Relaxed structures from a DFT study of interstitial H in amorphous In-Zn oxide (In:Zn = 1:2)

They can include metastable forms and reference structures, such as a clean host or a free molecule. Learned potentials proposed many of the starting structures, and made any amorphous part.

A periodic cell (HIn24O84Zn48, charge +1), relaxed in r2SCAN:
157
Lattice="12.6061 0 0 0 12.6061 0 0 0 12.6061" pbc="T T T"
O 4.734 4.546 0.085
Zn 4.887 8.258 0.245
Zn 4.212 12.509 0.247
O 12.578 8.427 0.302
In 8.064 10.004 0.394
Zn 1.238 11.819 0.446
O 10.216 10.297 0.517
O 9.545 5.049 0.594
Zn 11.79 6.689 0.584
O 12.526 4.93 0.846
In 11.876 1.513 0.928
Zn 8.082 3.829 0.988
O 4.224 1.766 1.114
O 6.115 9.511 1.065
Zn 2.518 2.715 1.152
Zn 8.716 0.658 1.493
In 8.637 6.8 1.486
O 1.237 1.255 1.663
O 7.495 2.183 1.817
O 1.86 7.149 1.757
O 7.138 5.404 1.866
O 0.752 10.73 1.949
O 7.847 11.51 1.944
O 10.656 2.79 2.037
Zn 11.326 10.96 2.034
O 10.639 0.179 2.117
In 5.042 5.065 2.068
Zn 1.419 5.282 2.086
O 4.787 7.202 2.063
Zn 0.717 8.759 2.094
O 4.082 11.885 2.13
Zn 5.882 11.158 2.219
O 10.652 6.793 2.323
O 2.931 4.183 2.429
In 11.007 4.707 2.488
O 8.212 8.392 2.816
Zn 2.474 11.135 2.849
Zn 4.445 1.102 2.911
Zn 3.163 7.559 3.127
In 6.193 8.31 3.177
Zn 8.685 10.286 3.316
Zn 10.621 1.561 3.542
Zn 1.379 1.21 3.606
O 0.188 4.897 3.636
O 10.67 9.997 3.624
O 5.307 3.873 3.744
Zn 10.971 8.047 3.732
O 2.921 9.445 3.695
In 6.931 2.469 3.819
O 5.964 10.265 3.932
O 0.347 8.226 3.995
O 3.131 1.751 4.263
O 5.757 0.768 4.364
O 8.934 1.688 4.43
O 12.329 1.742 4.499
In 3.305 3.958 4.618
O 2.814 6.194 4.558
O 1.338 11.849 4.581
Zn 0.85 6.46 4.666
O 10.309 4.471 4.839
O 5.334 7.864 5.083
Zn 4.335 9.693 5.086
In 1.315 9.708 5.156
O 8.582 10.789 5.199
In 12.333 3.743 5.423
Zn 6.398 11.476 5.396
Zn 12.316 12.527 5.404
Zn 8.981 0.108 5.463
O 7.262 3.332 5.712
O 10.543 7.853 5.674
Zn 9.244 3.168 5.797
Zn 9.646 6.061 5.784
In 10.467 10.024 5.806
In 4.144 0.79 5.887
H 1.855 12.527 6.005
O 1.739 3.574 6.069
O 4.447 11.354 6.147
In 3.8 6.882 6.298
O 10.718 12.527 6.339
O 0.177 5.797 6.382
O 7.873 6.508 6.428
O 2.766 8.841 6.383
O 4.333 4.645 6.465
In 6.386 5.066 6.504
O 12.438 10.29 6.524
Zn 6.706 8.095 6.715
O 7.452 12.572 6.729
O 2.137 0.461 6.801
Zn 11.615 7.114 7.208
O 6.511 9.91 7.156
In 7.095 1.871 7.432
O 11.967 2.76 7.392
Zn 8.135 10.845 7.377
O 4.955 1.685 7.556
Zn 1.277 2.164 7.592
O 9.167 2.493 7.617
O 5.502 6.846 7.638
O 10.218 5.783 7.755
Zn 10.649 1.203 7.859
In 1.476 5.035 7.851
O 9.894 10.222 7.875
Zn 4.836 10.452 7.93
O 2.699 6.686 8.17
Zn 2.055 8.625 8.209
O 6.566 3.889 8.28
In 4.464 3.6 8.514
Zn 10.969 4.12 8.495
Zn 8.623 6.558 8.47
Zn 2.328 12.118 8.523
O 0.052 8.051 8.563
In 12.025 10.095 8.624
O 2.405 3.416 8.739
O 8.023 8.242 9.138
O 3.913 9.072 9.102
O 1.465 10.452 9.128
O 4.15 11.762 9.246
O 1.429 1.019 9.354
O 12.583 4.912 9.424
In 4.535 7.133 9.46
O 7.199 1.391 9.577
Zn 9.095 9.684 9.631
O 10.824 0.496 9.709
Zn 5.24 0.679 9.708
In 7.889 3.494 9.81
O 4.529 5.142 10.031
Zn 0.01 6.818 10.054
O 9.926 3.731 10.168
O 8.007 5.685 10.233
Zn 2.53 2.209 10.387
O 4.456 2.334 10.362
O 10.938 9.932 10.395
Zn 0.009 0.819 10.523
In 3.133 10.341 10.622
Zn 10.195 2.017 10.934
Zn 7.556 7.59 10.868
O 8.307 10.925 11.033
Zn 7.596 0.17 11.08
Zn 9.703 5.426 11.272
O 1.614 6.145 11.257
O 11.108 6.768 11.295
O 5.698 7.282 11.321
Zn 6.079 5.314 11.402
In 0.313 4.323 11.463
Zn 3.216 4.955 11.478
In 10.369 11.691 11.473
O 12.001 2.449 11.641
O 5.805 0.346 11.82
O 7.148 3.601 11.783
O 2.13 3.337 11.916
O 2.687 11.939 11.869
Zn 10.835 8.732 11.98
O 9.211 0.813 12.121
O 3.236 8.856 12.054
In 5.483 2.465 12.241
O 12.233 12.425 12.17
Zn 1.803 7.669 12.442
O 8.692 8.061 12.378

A periodic cell (HIn24O84Zn48, charge +1), relaxed in HSE06:
157
Lattice="12.6061 0 0 0 12.6061 0 0 0 12.6061" pbc="T T T"
O 4.734 4.548 0.079
Zn 4.896 8.26 0.23
Zn 4.154 12.521 0.245
O 12.589 8.442 0.301
Zn 1.166 11.543 0.289
In 8.073 10.012 0.386
O 10.217 10.313 0.499
O 9.539 5.048 0.609
Zn 11.782 6.706 0.576
O 12.541 4.958 0.841
In 11.937 1.492 0.953
Zn 8.056 3.832 0.987
O 4.223 1.776 1.098
O 6.132 9.505 1.054
Zn 2.533 2.759 1.154
Zn 8.73 0.651 1.507
In 8.639 6.797 1.495
O 1.242 1.393 1.742
O 7.126 5.422 1.836
O 1.868 7.165 1.767
O 7.534 2.188 1.86
O 0.742 10.717 1.937
O 7.858 11.49 1.94
O 10.709 2.799 2.023
Zn 11.3 10.966 2.048
O 10.662 0.196 2.122
In 5.048 5.068 2.058
Zn 1.42 5.304 2.111
O 4.792 7.201 2.066
Zn 0.719 8.749 2.116
O 4.078 11.894 2.126
Zn 5.875 11.141 2.207
O 10.651 6.786 2.32
O 2.951 4.225 2.439
In 11.03 4.71 2.456
O 8.2 8.354 2.848
Zn 4.43 1.109 2.905
Zn 2.448 11.173 2.857
Zn 3.173 7.569 3.137
In 6.189 8.306 3.165
Zn 8.663 10.256 3.334
Zn 10.618 1.6 3.533
O 0.172 4.914 3.642
O 10.66 9.98 3.625
Zn 1.374 1.309 3.654
O 5.317 3.865 3.718
Zn 10.971 8.033 3.742
O 2.908 9.466 3.688
In 6.933 2.459 3.833
O 5.984 10.255 3.922
O 0.347 8.226 4.013
O 3.152 1.772 4.287
O 5.753 0.77 4.355
O 8.94 1.677 4.443
O 12.309 1.766 4.536
In 3.328 3.974 4.618
O 2.817 6.2 4.568
O 1.332 11.843 4.593
Zn 0.856 6.459 4.688
O 10.312 4.461 4.872
O 5.319 7.865 5.062
Zn 4.334 9.7 5.063
In 1.317 9.712 5.156
O 8.609 10.788 5.211
In 12.323 3.767 5.435
Zn 6.394 11.499 5.375
Zn 12.317 12.549 5.4
Zn 9.011 0.109 5.496
O 7.253 3.319 5.718
O 10.538 7.842 5.679
Zn 9.235 3.153 5.804
Zn 9.644 6.053 5.807
In 10.476 10.003 5.806
In 4.154 0.791 5.885
O 1.734 3.596 6.043
H 1.863 12.528 6.01
O 4.456 11.361 6.126
In 3.803 6.883 6.292
O 0.176 5.797 6.401
O 7.863 6.486 6.438
O 2.76 8.834 6.367
O 10.742 12.524 6.37
O 4.352 4.644 6.451
In 6.393 5.046 6.515
O 12.433 10.243 6.526
Zn 6.687 8.079 6.673
O 7.452 12.571 6.721
O 2.148 0.461 6.798
O 6.514 9.888 7.146
Zn 11.608 7.11 7.221
Zn 8.136 10.823 7.336
In 7.098 1.858 7.44
O 11.97 2.781 7.402
O 4.966 1.696 7.533
Zn 1.28 2.171 7.568
O 9.153 2.481 7.626
O 5.496 6.835 7.619
O 10.213 5.791 7.782
Zn 10.65 1.216 7.875
In 1.473 5.036 7.853
O 9.899 10.208 7.866
Zn 4.845 10.448 7.907
O 2.704 6.671 8.149
Zn 2.055 8.61 8.192
O 6.569 3.881 8.287
In 4.472 3.597 8.498
Zn 10.973 4.131 8.52
Zn 8.605 6.557 8.486
Zn 2.315 12.124 8.536
O 0.053 8.039 8.579
In 12.031 10.07 8.616
O 2.418 3.42 8.698
O 3.921 9.048 9.076
O 1.465 10.441 9.119
O 8.046 8.241 9.172
O 4.151 11.747 9.228
O 1.418 1.029 9.354
O 12.6 4.9 9.449
In 4.55 7.122 9.437
O 7.191 1.388 9.576
Zn 9.106 9.699 9.628
O 10.814 0.522 9.735
Zn 5.233 0.669 9.713
In 7.882 3.48 9.816
O 4.525 5.14 10.01
Zn 0.005 6.805 10.073
O 9.907 3.727 10.182
O 4.446 2.335 10.335
O 7.985 5.671 10.253
Zn 2.52 2.242 10.355
O 10.953 9.967 10.386
Zn 12.602 0.841 10.525
In 3.162 10.307 10.579
Zn 7.555 7.59 10.887
Zn 10.202 2.031 10.984
O 8.306 10.931 11.039
Zn 7.577 0.177 11.098
Zn 9.689 5.425 11.288
O 1.611 6.15 11.268
O 11.089 6.785 11.302
O 5.687 7.279 11.296
Zn 6.077 5.307 11.386
In 0.326 4.32 11.483
Zn 3.22 4.968 11.463
In 10.357 11.712 11.467
O 12.012 2.452 11.674
O 5.765 0.351 11.805
O 7.13 3.569 11.778
O 2.139 3.35 11.899
O 2.675 11.854 11.852
Zn 10.854 8.76 11.968
O 3.244 8.852 12.03
O 9.194 0.807 12.129
In 5.447 2.468 12.207
O 12.232 12.417 12.166
O 8.678 8.065 12.408
Zn 1.814 7.672 12.452

A periodic cell (HIn24O84Zn48, charge +1), relaxed in r2SCAN:
157
Lattice="12.6061 0 0 0 12.6061 0 0 0 12.6061" pbc="T T T"
O 4.785 4.543 0.104
Zn 4.931 8.24 0.214
O 12.548 8.39 0.248
Zn 1.183 11.598 0.266
Zn 4.162 12.532 0.251
In 8.08 9.997 0.392
Zn 11.723 6.657 0.55
O 10.22 10.293 0.494
O 9.553 5.048 0.564
O 12.511 4.926 0.855
In 11.91 1.532 0.969
Zn 8.12 3.802 0.959
O 4.217 1.796 1.146
O 6.143 9.474 1.085
Zn 2.55 2.794 1.263
Zn 8.752 0.642 1.498
In 8.642 6.782 1.486
O 1.241 1.409 1.721
O 1.843 7.15 1.709
O 7.526 2.163 1.779
O 7.189 5.358 1.92
O 0.748 10.685 1.856
O 7.866 11.495 1.939
Zn 0.627 8.732 2.048
Zn 11.329 10.973 2.016
O 10.657 0.187 2.124
O 10.663 2.776 2.106
In 5.105 5.04 2.094
Zn 1.379 5.289 2.068
O 4.833 7.178 2.053
O 4.11 11.858 2.084
Zn 5.902 11.146 2.22
O 10.656 6.77 2.326
In 10.999 4.691 2.539
O 2.96 4.333 2.634
O 8.255 8.371 2.834
Zn 2.455 11.184 2.786
Zn 4.498 1.044 2.919
Zn 3.188 7.797 2.897
In 6.235 8.307 3.174
Zn 8.673 10.299 3.349
Zn 1.304 1.085 3.61
Zn 10.709 1.504 3.616
O 10.67 10 3.58
O 5.333 3.707 3.673
O 0.192 4.939 3.655
Zn 10.916 8.069 3.709
O 3.019 9.525 3.664
In 7.016 2.392 3.807
H 2.864 5.698 3.843
O 0.336 8.304 3.957
O 6.057 10.268 3.953
O 5.819 0.728 4.287
O 3.109 1.604 4.25
O 2.73 6.468 4.437
O 1.406 11.803 4.42
O 8.997 1.676 4.476
O 12.37 1.734 4.599
In 3.465 3.634 4.73
Zn 0.695 6.549 4.66
O 10.338 4.456 4.883
O 5.376 7.84 5.075
Zn 4.418 9.675 5.08
In 1.389 9.762 5.1
O 8.697 10.804 5.224
Zn 6.338 11.684 5.293
In 12.389 3.723 5.436
Zn 9.115 0.116 5.551
O 7.266 3.325 5.693
O 10.594 7.869 5.662
Zn 0.126 0.013 5.831
Zn 9.247 3.166 5.848
Zn 9.689 6.072 5.784
In 10.607 10.103 5.766
In 3.685 0.59 5.997
O 1.805 3.576 6.095
O 4.461 11.318 6.154
O 4.344 4.732 6.343
In 3.846 6.891 6.282
O 2.784 8.799 6.337
O 0.208 5.802 6.381
O 7.908 6.488 6.43
O 10.875 12.546 6.388
In 6.417 5.049 6.524
O 12.551 10.307 6.536
Zn 6.746 8.066 6.726
O 7.47 12.554 6.68
O 1.772 0.457 6.912
Zn 11.632 7.128 7.206
O 6.512 9.85 7.208
Zn 8.143 10.765 7.239
O 4.794 1.744 7.348
In 6.957 1.812 7.351
O 11.956 2.797 7.43
O 5.54 6.805 7.641
Zn 1.236 2.17 7.742
O 9.072 2.466 7.668
O 10.249 5.798 7.764
O 9.932 10.202 7.831
Zn 10.617 1.219 7.88
In 1.498 5.043 7.856
Zn 4.865 10.449 7.941
O 2.736 6.68 8.136
Zn 2.069 8.624 8.17
O 6.497 3.818 8.257
In 4.43 3.531 8.541
Zn 10.995 4.15 8.519
Zn 8.645 6.553 8.468
O 0.081 8.042 8.558
In 12.03 10.078 8.617
Zn 2.215 12.138 8.578
O 2.385 3.438 8.816
O 8.061 8.229 9.146
O 3.93 9.045 9.082
O 1.463 10.417 9.164
O 4.109 11.764 9.208
O -0.001 4.92 9.436
In 4.553 7.106 9.446
O 1.451 1.045 9.527
O 7.111 1.321 9.518
Zn 9.085 9.725 9.576
O 10.794 0.529 9.742
In 7.91 3.4 9.713
Zn 5.206 0.607 9.817
O 4.532 5.114 10.026
Zn 0.002 6.82 10.054
O 9.924 3.722 10.154
O 7.97 5.639 10.182
O 4.465 2.311 10.394
O 10.931 9.943 10.38
Zn 2.547 2.227 10.518
Zn 12.562 0.86 10.567
In 3.161 10.306 10.593
Zn 7.573 7.572 10.856
Zn 10.176 2.044 10.998
O 8.293 10.914 11.021
Zn 7.585 0.157 11.053
Zn 9.664 5.403 11.236
O 1.634 6.146 11.242
Zn 6.122 5.26 11.335
O 11.075 6.749 11.259
O 5.714 7.25 11.301
In 0.336 4.334 11.474
Zn 3.252 4.978 11.505
In 10.351 11.696 11.459
O 11.985 2.483 11.686
O 7.188 3.545 11.727
O 5.793 0.327 11.845
O 2.69 11.903 11.832
Zn 10.803 8.721 11.94
O 2.155 3.397 12.015
O 9.178 0.805 12.114
O 3.257 8.85 12.064
O 12.204 12.433 12.197
In 5.524 2.453 12.285
Zn 1.791 7.682 12.402
O 8.69 8.043 12.38

A periodic cell (HIn24O84Zn48, charge +1), relaxed in HSE06:
157
Lattice="12.6061 0 0 0 12.6061 0 0 0 12.6061" pbc="T T T"
O 4.78 4.546 0.103
Zn 4.939 8.251 0.2
Zn 1.154 11.54 0.219
Zn 4.145 12.527 0.245
O 12.544 8.383 0.261
In 8.088 10.004 0.383
Zn 11.699 6.655 0.545
O 10.224 10.307 0.48
O 9.547 5.059 0.566
Zn 8.103 3.814 0.946
O 12.523 4.944 0.86
In 11.937 1.533 0.984
O 4.216 1.797 1.123
O 6.157 9.474 1.078
Zn 2.562 2.809 1.261
Zn 8.765 0.635 1.506
In 8.639 6.782 1.494
O 1.85 7.168 1.722
O 1.244 1.456 1.756
O 7.578 2.177 1.8
O 0.753 10.685 1.848
O 7.18 5.371 1.897
O 7.885 11.476 1.932
Zn 11.321 10.982 2.023
O 10.679 0.205 2.127
O 10.714 2.793 2.111
In 5.113 5.04 2.088
Zn 1.38 5.315 2.091
O 4.841 7.176 2.061
Zn 0.633 8.736 2.06
O 4.113 11.858 2.076
Zn 5.913 11.144 2.226
O 10.644 6.758 2.333
In 11.019 4.699 2.538
O 2.965 4.347 2.646
Zn 2.457 11.18 2.785
Zn 4.498 1.048 2.906
Zn 3.2 7.789 2.915
O 8.241 8.339 2.861
In 6.229 8.309 3.167
Zn 8.667 10.271 3.356
Zn 1.318 1.106 3.636
Zn 10.72 1.531 3.616
O 5.336 3.684 3.638
O 10.67 9.989 3.58
O 0.186 4.953 3.666
Zn 10.919 8.061 3.714
O 3.01 9.526 3.668
In 7.037 2.392 3.799
H 2.864 5.697 3.857
O 0.335 8.305 3.972
O 6.064 10.255 3.953
O 5.885 0.706 4.187
O 3.14 1.594 4.28
O 2.729 6.467 4.443
O 1.403 11.801 4.427
O 9.014 1.671 4.484
O 12.378 1.746 4.616
In 3.485 3.628 4.721
Zn 0.704 6.552 4.681
O 10.349 4.449 4.906
O 5.363 7.84 5.063
Zn 4.416 9.683 5.072
In 1.386 9.765 5.099
O 8.72 10.799 5.226
Zn 6.323 11.717 5.266
In 12.395 3.732 5.441
Zn 9.131 0.113 5.564
O 7.258 3.314 5.688
O 10.592 7.856 5.664
Zn 0.116 0.016 5.828
Zn 9.242 3.154 5.846
Zn 9.685 6.063 5.804
In 10.604 10.073 5.766
In 3.651 0.584 6.034
O 1.813 3.592 6.074
O 4.468 11.336 6.141
O 4.36 4.743 6.303
In 3.848 6.892 6.273
O 2.777 8.799 6.327
O 0.211 5.796 6.398
O 7.895 6.465 6.438
O 10.882 12.556 6.414
In 6.417 5.031 6.522
O 12.536 10.279 6.529
Zn 6.722 8.051 6.697
O 7.465 12.556 6.663
O 1.761 0.452 6.933
Zn 11.629 7.117 7.216
O 6.512 9.825 7.229
Zn 8.131 10.755 7.205
O 4.802 1.756 7.316
In 6.962 1.804 7.349
O 11.957 2.817 7.434
O 5.529 6.792 7.629
Zn 1.224 2.174 7.74
O 9.056 2.462 7.671
O 10.243 5.805 7.784
O 9.934 10.193 7.823
Zn 10.61 1.23 7.894
In 1.5 5.039 7.854
Zn 4.865 10.444 7.935
O 2.739 6.665 8.113
Zn 2.065 8.612 8.159
O 6.494 3.811 8.253
In 4.439 3.52 8.537
Zn 11.001 4.163 8.539
Zn 8.626 6.554 8.476
O 0.08 8.035 8.567
In 12.027 10.058 8.606
Zn 2.191 12.141 8.615
O 2.401 3.439 8.781
O 3.918 9.028 9.076
O 8.087 8.229 9.178
O 1.448 10.411 9.167
O 4.1 11.752 9.203
In 4.559 7.099 9.427
O 1.435 1.062 9.537
O 7.104 1.319 9.509
O 0.019 4.908 9.456
Zn 9.095 9.738 9.575
In 7.899 3.393 9.71
O 10.786 0.55 9.76
Zn 5.202 0.592 9.824
O 4.521 5.115 10.01
Zn 12.603 6.809 10.064
O 9.9 3.717 10.157
O 7.952 5.629 10.19
O 4.456 2.306 10.372
O 10.945 9.974 10.372
Zn 2.54 2.256 10.497
Zn 12.545 0.883 10.577
In 3.157 10.283 10.575
Zn 7.571 7.572 10.871
Zn 10.181 2.055 11.025
O 8.298 10.922 11.027
Zn 7.582 0.167 11.063
Zn 9.651 5.404 11.24
Zn 6.111 5.26 11.321
O 1.627 6.151 11.255
O 11.061 6.761 11.259
O 5.702 7.251 11.279
In 0.344 4.34 11.496
Zn 3.251 4.99 11.497
In 10.35 11.711 11.46
O 11.986 2.499 11.712
O 7.164 3.527 11.713
O 5.778 0.337 11.833
O 2.689 11.853 11.827
Zn 10.825 8.747 11.931
O 2.157 3.406 12.005
O 3.26 8.843 12.046
O 9.175 0.801 12.117
O 12.201 12.444 12.201
In 5.493 2.458 12.255
Zn 1.792 7.685 12.416
O 8.676 8.047 12.405

A periodic cell (HIn24O84Zn48, charge -1), relaxed in r2SCAN:
157
Lattice="12.6061 0 0 0 12.6061 0 0 0 12.6061" pbc="T T T"
O 4.778 4.624 0.216
Zn 4.931 8.337 0.312
O 12.526 8.362 0.331
Zn 4.382 12.361 0.324
In 8.004 10.005 0.412
O 10.177 10.302 0.52
Zn 1.26 11.952 0.461
O 9.541 5.063 0.592
Zn 11.703 6.65 0.603
O 5.924 9.975 0.558
In 11.812 1.537 0.948
O 12.5 4.934 0.903
Zn 8.105 3.82 1.03
O 4.208 1.7 1.16
Zn 2.546 2.711 1.246
In 8.591 6.835 1.433
Zn 8.677 0.608 1.526
O 1.195 1.244 1.65
O 7.468 2.159 1.79
O 1.926 7.159 1.763
O 0.727 10.697 1.845
O 7.234 5.373 2.014
Zn 11.337 10.952 2.018
O 7.799 11.49 2.026
O 10.618 0.17 2.134
O 10.64 2.793 2.122
Zn 1.406 5.313 2.122
O 5.006 7.375 2.144
Zn 0.744 8.743 2.084
In 5.125 5.201 2.227
O 4.105 11.822 2.217
Zn 5.827 10.858 2.296
O 10.555 6.792 2.38
O 2.907 4.213 2.475
O 8.013 8.599 2.46
In 10.972 4.715 2.575
Zn 2.422 11.133 2.791
Zn 4.415 1.05 2.974
Zn 3.291 7.554 3.088
Zn 8.72 10.308 3.319
Zn 1.325 1.092 3.601
Zn 10.695 1.494 3.615
O 2.883 9.413 3.639
O 10.673 9.969 3.611
O 5.247 3.714 3.676
O 0.169 4.913 3.669
In 6.907 2.38 3.81
In 6.497 8.047 3.833
Zn 10.966 8.029 3.785
O 0.326 8.216 3.974
O 5.821 10.075 4.096
O 3.053 1.746 4.266
O 5.704 0.73 4.416
O 8.949 1.687 4.403
O 1.363 11.764 4.422
O 2.772 6.234 4.544
O 12.367 1.743 4.568
In 3.297 3.962 4.632
Zn 0.849 6.472 4.683
O 5.489 6.532 4.814
O 10.335 4.488 4.895
In 1.289 9.711 5.104
Zn 4.114 9.953 5.062
O 8.637 10.869 5.186
H 7.585 8.332 5.341
Zn 6.323 11.618 5.353
Zn 9.093 0.167 5.522
In 12.36 3.728 5.461
O 7.229 3.335 5.655
O 10.572 7.893 5.728
Zn 0.165 0.055 5.816
Zn 9.205 3.185 5.77
In 10.545 10.143 5.795
Zn 9.723 6.064 5.913
In 3.796 0.792 5.991
O 1.754 3.602 6.117
O 4.431 11.442 6.234
In 6.329 5.137 6.28
In 3.85 6.861 6.257
O 2.858 8.868 6.311
O 10.89 12.515 6.316
O 0.208 5.821 6.407
O 4.278 4.632 6.533
O 12.509 10.237 6.568
O 7.465 0.022 6.67
O 7.993 6.292 6.706
O 1.829 0.503 6.882
Zn 7.069 8.115 7.11
Zn 11.69 7.178 7.225
O 6.527 9.953 7.32
Zn 8.138 10.906 7.302
In 7.011 1.903 7.376
O 11.974 2.758 7.448
O 4.859 1.699 7.546
O 9.136 2.42 7.543
O 5.507 7.017 7.601
Zn 1.282 2.197 7.737
Zn 10.641 1.191 7.84
In 1.524 5.059 7.863
O 10.389 5.816 7.867
O 9.911 10.285 7.862
Zn 4.865 10.523 8.011
O 2.729 6.73 8.14
O 6.557 3.914 8.222
Zn 2.114 8.677 8.184
In 4.478 3.642 8.521
Zn 11.034 4.112 8.547
Zn 2.267 12.176 8.542
Zn 8.693 6.352 8.574
O 0.126 8.065 8.608
In 12.043 10.088 8.657
O 2.421 3.457 8.821
O 8.095 8.18 9.036
O 3.902 9.118 9.128
O 1.465 10.48 9.163
O 4.104 11.821 9.286
O 1.474 1.056 9.538
O 7.174 1.386 9.542
O 0.034 4.889 9.473
In 4.549 7.174 9.453
Zn 9.069 9.713 9.573
O 10.815 0.508 9.717
Zn 5.207 0.726 9.768
In 7.795 3.474 9.814
O 9.855 3.705 10.127
O 4.534 5.193 10.073
Zn 0.015 6.798 10.067
O 7.983 5.673 10.294
O 4.516 2.423 10.431
O 10.923 9.905 10.398
Zn 2.6 2.254 10.486
Zn 12.574 0.871 10.564
In 3.133 10.362 10.672
Zn 7.546 7.624 10.797
Zn 10.147 2.015 10.933
O 8.327 10.933 10.982
Zn 7.59 0.157 11.054
Zn 9.702 5.372 11.274
O 1.627 6.134 11.295
O 11.098 6.724 11.288
O 5.723 7.325 11.336
In 0.349 4.335 11.522
Zn 6.067 5.348 11.456
In 10.357 11.678 11.475
Zn 3.261 4.987 11.572
O 11.942 2.501 11.675
O 5.835 0.406 11.827
O 7.14 3.619 11.82
O 2.16 3.371 12.014
Zn 10.792 8.716 11.988
O 3.237 8.81 12.04
O 2.775 11.926 11.969
O 9.197 0.803 12.137
O 12.201 12.451 12.194
O 8.695 8.079 12.302
In 5.496 2.484 12.37
Zn 1.787 7.674 12.452

A periodic cell (HIn24O84Zn48, charge -1), relaxed in HSE06:
157
Lattice="12.6061 0 0 0 12.6061 0 0 0 12.6061" pbc="T T T"
O 4.774 4.618 0.196
Zn 4.934 8.329 0.3
O 12.517 8.349 0.343
Zn 4.351 12.382 0.312
In 8.021 10.007 0.407
Zn 1.238 11.931 0.442
O 10.18 10.313 0.51
O 9.538 5.065 0.598
Zn 11.677 6.64 0.596
O 5.958 9.94 0.566
O 12.508 4.942 0.904
In 11.829 1.538 0.955
Zn 8.088 3.821 1.015
O 4.212 1.712 1.141
Zn 2.546 2.717 1.235
In 8.589 6.828 1.449
Zn 8.685 0.6 1.537
O 1.199 1.25 1.653
O 7.507 2.165 1.824
O 1.93 7.169 1.773
O 0.734 10.695 1.846
O 7.225 5.374 1.984
Zn 11.335 10.961 2.024
O 7.817 11.467 2.022
O 10.634 0.185 2.134
O 10.688 2.808 2.125
Zn 1.409 5.327 2.134
O 5.004 7.351 2.147
Zn 0.743 8.741 2.093
In 5.131 5.198 2.196
O 4.111 11.824 2.203
Zn 5.83 10.842 2.284
O 10.549 6.775 2.389
O 2.902 4.211 2.475
O 8.021 8.56 2.509
In 10.993 4.72 2.577
Zn 2.429 11.125 2.795
Zn 4.411 1.053 2.959
Zn 3.3 7.556 3.095
Zn 8.724 10.286 3.329
Zn 1.33 1.11 3.604
Zn 10.7 1.517 3.611
O 10.682 9.962 3.613
O 5.253 3.743 3.663
O 0.168 4.928 3.678
O 2.889 9.418 3.652
In 6.913 2.401 3.81
Zn 10.975 8.024 3.788
In 6.514 8.058 3.875
O 0.335 8.218 3.988
O 5.829 10.08 4.1
O 3.067 1.747 4.273
O 5.716 0.758 4.377
O 8.959 1.683 4.409
O 1.366 11.759 4.428
O 12.375 1.757 4.573
In 3.31 3.972 4.622
O 2.787 6.233 4.556
Zn 0.865 6.473 4.7
O 10.347 4.483 4.912
O 5.5 6.567 4.851
In 1.294 9.713 5.105
Zn 4.122 9.956 5.071
O 8.673 10.866 5.195
Zn 6.301 11.677 5.312
H 7.602 8.352 5.37
Zn 9.116 0.17 5.537
In 12.367 3.738 5.46
O 7.226 3.343 5.648
O 10.574 7.882 5.727
Zn 0.168 0.069 5.804
Zn 9.202 3.177 5.765
In 10.554 10.12 5.798
Zn 9.721 6.06 5.929
In 3.78 0.797 5.997
O 1.759 3.622 6.095
O 4.442 11.462 6.221
In 6.332 5.138 6.277
In 3.856 6.856 6.266
O 2.858 8.866 6.306
O 10.909 12.515 6.332
O 0.212 5.818 6.418
O 4.296 4.63 6.521
O 7.457 0.027 6.639
O 12.505 10.195 6.567
O 7.986 6.276 6.719
O 1.833 0.509 6.885
Zn 11.688 7.172 7.23
Zn 7.058 8.106 7.158
Zn 8.126 10.895 7.248
In 7.012 1.897 7.366
O 11.975 2.776 7.442
O 6.534 9.94 7.41
O 4.865 1.71 7.514
O 9.123 2.399 7.533
O 5.494 7.007 7.618
Zn 1.276 2.203 7.723
Zn 10.641 1.196 7.846
In 1.522 5.058 7.858
O 10.388 5.818 7.882
O 9.914 10.279 7.853
Zn 4.858 10.528 8.017
O 2.725 6.717 8.126
O 6.56 3.897 8.222
Zn 2.106 8.666 8.175
In 4.485 3.643 8.497
Zn 11.042 4.119 8.563
Zn 8.688 6.343 8.585
O 0.122 8.057 8.619
Zn 2.243 12.184 8.56
In 12.036 10.068 8.651
O 2.433 3.461 8.783
O 8.121 8.167 9.068
O 3.877 9.106 9.13
O 1.443 10.482 9.164
O 4.084 11.816 9.285
O 1.452 1.074 9.535
O 7.167 1.377 9.528
O 0.05 4.875 9.489
In 4.541 7.174 9.45
Zn 9.069 9.727 9.564
O 10.806 0.521 9.729
Zn 5.203 0.717 9.761
In 7.786 3.456 9.809
O 9.833 3.696 10.125
O 4.519 5.193 10.051
Zn 0.005 6.784 10.077
O 7.963 5.656 10.303
O 4.504 2.421 10.398
O 10.929 9.928 10.392
Zn 2.589 2.281 10.452
Zn 12.558 0.888 10.568
In 3.113 10.347 10.659
Zn 7.549 7.616 10.817
Zn 10.149 2.018 10.952
O 8.331 10.934 10.99
Zn 7.582 0.16 11.059
Zn 9.684 5.364 11.282
O 1.617 6.135 11.308
O 11.08 6.726 11.287
O 5.712 7.319 11.313
Zn 6.059 5.338 11.425
In 0.353 4.338 11.539
In 10.351 11.687 11.474
Zn 3.255 4.991 11.553
O 11.939 2.515 11.694
O 5.815 0.413 11.81
O 7.123 3.588 11.806
O 2.157 3.373 11.997
Zn 10.809 8.735 11.98
O 3.234 8.808 12.028
O 2.761 11.892 11.962
O 9.188 0.796 12.138
O 12.188 12.463 12.195
In 5.46 2.489 12.323
O 8.684 8.076 12.334
Zn 1.785 7.676 12.465
